Relaxed structures from a DFT study of gaseous CoCp(CO)(N2); name: carbonyl(cyclopentadienyl)(dinitrogen)cobalt

They can include metastable forms and fragments. An ion may have rearranged or come apart. Learned potentials proposed many of the starting structures.

The neutral form of CoCp(CO)(N2) (6 C, 1 Co, 5 H, 2 N and 1 O atoms, singlet), relaxed in ωB97X-D3(BJ):
15
pbc="F F F"
Co -0.163 0.491 -0.502
C 1.194 -0.942 0.01
C 1.165 0.021 1.075
C -0.16 0.059 1.554
C -0.936 -0.932 0.841
C -0.091 -1.58 -0.081
H 2.071 -1.201 -0.583
H 1.997 0.64 1.406
H -0.544 0.719 2.333
H -1.995 -1.136 0.998
H -0.366 -2.375 -0.772
C 0.6 0.952 -2.014
O 1.134 1.218 -2.992
N -1.533 1.679 -0.617
N -2.373 2.385 -0.656

The cation of CoCp(CO)(N2) (6 C, 1 Co, 5 H, 2 N and 1 O atoms, charge +1, doublet), relaxed in ωB97X-D3(BJ):
15
pbc="F F F"
Co -0.035 0.652 -0.398
C 1.31 -0.82 0.103
C 1.121 -0.005 1.246
C -0.264 -0.023 1.547
C -0.917 -0.984 0.672
C 0.039 -1.472 -0.214
H 2.258 -1.003 -0.405
H 1.881 0.608 1.733
H -0.752 0.538 2.346
H -1.979 -1.233 0.681
H -0.124 -2.187 -1.021
C 0.499 0.736 -2.185
O 0.844 0.71 -3.255
N -1.517 1.898 -0.428
N -2.363 2.585 -0.421

The anion of CoCp(CO)(N2) (6 C, 1 Co, 5 H, 2 N and 1 O atoms, charge -1, doublet), relaxed in ωB97X-D3(BJ):
15
pbc="F F F"
Co -0.871 0.142 -0.16
C 1.29 0.909 -0.001
C 0.888 0.425 1.279
C 0.668 -0.977 1.171
C 0.873 -1.349 -0.187
C 1.277 -0.187 -0.908
H 1.535 1.944 -0.246
H 0.796 1.02 2.189
H 0.324 -1.635 1.971
H 0.762 -2.353 -0.6
H 1.516 -0.144 -1.972
C -2.456 -0.41 0.43
O -3.483 -0.8 0.843
N -1.409 1.351 -1.506
N -1.709 2.065 -2.303

The neutral form of Co(CO)(N2) (1 C, 1 Co, 2 N and 1 O atoms, doublet), relaxed in ωB97X-D3(BJ):
5
pbc="F F F"
Co -0.026 0.006 0.015
C -1.462 0.401 0.936
O -2.398 0.659 1.537
N 1.493 -0.41 -0.956
N 2.393 -0.656 -1.533

The cation of Co(CO)(N2) (1 C, 1 Co, 2 N and 1 O atoms, charge +1, triplet), relaxed in ωB97X-D3(BJ):
5
pbc="F F F"
Co -0.018 0.004 0.011
C -1.585 0.429 1.026
O -2.499 0.677 1.618
N 1.605 -0.434 -1.038
N 2.497 -0.676 -1.616

The anion of Co(CO)(N2) (1 C, 1 Co, 2 N and 1 O atoms, charge -1, singlet), relaxed in ωB97X-D3(BJ):
5
pbc="F F F"
Co -0.023 0.004 0.014
C -1.441 0.353 0.94
O -2.405 0.591 1.568
N 1.464 -0.359 -0.955
N 2.404 -0.589 -1.567
